Relaxed structures from a DFT study of the reaction CH3* + H* → CH4(g) (recombinative desorption) at two bonded surface atoms (Ga-CH3 and N-H) on otherwise clean GaN(10-10)

They can include metastable forms and reference structures, such as a clean host or a free molecule. Learned potentials proposed many of the starting structures, and made any amorphous part.

A slab (CGa48H20N48), relaxed in r2SCAN+rVV10 with the first 48 atoms held:
117
Lattice="12.7076 0 0 0 10.3482 0 0 0 25" pbc="T T F"
H 0 4.658 6
H 3.177 4.658 6
H 6.354 4.658 6
H 9.531 4.658 6
H 0 9.832 6
H 3.177 9.832 6
H 6.354 9.832 6
H 9.531 9.832 6
H 0 2.281 6.529
H 3.177 2.281 6.529
H 6.354 2.281 6.529
H 9.531 2.281 6.529
H 0 7.455 6.529
H 3.177 7.455 6.529
H 6.354 7.455 6.529
H 9.531 7.455 6.529
Ga 0 0 7.483
Ga 3.177 0 7.483
Ga 6.354 0 7.483
Ga 9.531 0 7.483
N 0 1.949 7.483
N 3.177 1.949 7.483
N 6.354 1.949 7.483
N 9.531 1.949 7.483
Ga 0 5.174 7.483
Ga 3.177 5.174 7.483
Ga 6.354 5.174 7.483
Ga 9.531 5.174 7.483
N 0 7.123 7.483
N 3.177 7.123 7.483
N 6.354 7.123 7.483
N 9.531 7.123 7.483
Ga 1.589 2.587 8.4
Ga 4.765 2.587 8.4
Ga 7.942 2.587 8.4
Ga 11.119 2.587 8.4
N 1.589 4.536 8.4
N 4.765 4.536 8.4
N 7.942 4.536 8.4
N 11.119 4.536 8.4
Ga 1.589 7.761 8.4
Ga 4.765 7.761 8.4
Ga 7.942 7.761 8.4
Ga 11.119 7.761 8.4
N 1.589 9.71 8.4
N 4.765 9.71 8.4
N 7.942 9.71 8.4
N 11.119 9.71 8.4
N 1.598 1.932 10.224
N 4.765 1.922 10.213
N 7.933 1.932 10.224
N 11.119 1.926 10.222
Ga 1.588 5.128 10.243
Ga 4.765 5.138 10.233
Ga 7.943 5.128 10.243
Ga 11.119 5.131 10.249
N 1.588 7.094 10.22
N 4.765 7.1 10.221
N 7.942 7.094 10.22
N 11.119 7.096 10.221
Ga 1.588 10.317 10.243
Ga 4.765 10.311 10.243
Ga 7.943 10.316 10.243
Ga 11.119 10.308 10.246
Ga 0.005 2.584 11.108
Ga 3.202 2.569 11.145
Ga 6.329 2.568 11.144
Ga 9.525 2.584 11.108
Ga 0 7.761 11.107
Ga 3.173 7.771 11.098
Ga 6.357 7.771 11.098
Ga 9.531 7.761 11.107
N 0.003 4.522 11.169
N 3.189 4.516 11.159
N 6.341 4.516 11.159
N 9.528 4.522 11.169
N 0.001 9.697 11.162
N 3.175 9.7 11.158
N 6.356 9.7 11.158
N 9.53 9.697 11.162
N 0 1.907 13
N 3.202 1.929 12.998
N 6.329 1.929 12.998
N 9.53 1.907 13
Ga 3.141 5.124 13.021
Ga 6.39 5.124 13.021
N 0.002 7.077 12.999
N 3.174 7.069 12.99
N 6.357 7.069 12.99
N 9.529 7.077 12.999
Ga 0.002 5.129 13.096
Ga 9.529 5.129 13.095
Ga 0 10.309 13.087
Ga 3.173 10.334 13.079
Ga 6.357 10.334 13.079
Ga 9.531 10.309 13.087
Ga 1.606 2.71 13.629
Ga 7.925 2.71 13.629
Ga 11.119 2.725 13.636
Ga 1.591 7.906 13.63
Ga 4.765 7.91 13.592
Ga 7.94 7.906 13.63
Ga 11.119 7.899 13.634
N 1.597 4.509 13.898
N 4.765 4.503 13.859
N 7.933 4.509 13.898
N 11.119 4.516 13.899
N 1.592 9.694 13.888
N 4.765 9.686 13.857
N 7.939 9.693 13.888
N 11.119 9.689 13.89
Ga 4.766 2.524 14.05
H 4.766 4.824 14.828
C 4.769 2.066 15.949
H 4.77 0.984 16.078
H 3.889 2.479 16.449
H 5.652 2.479 16.443
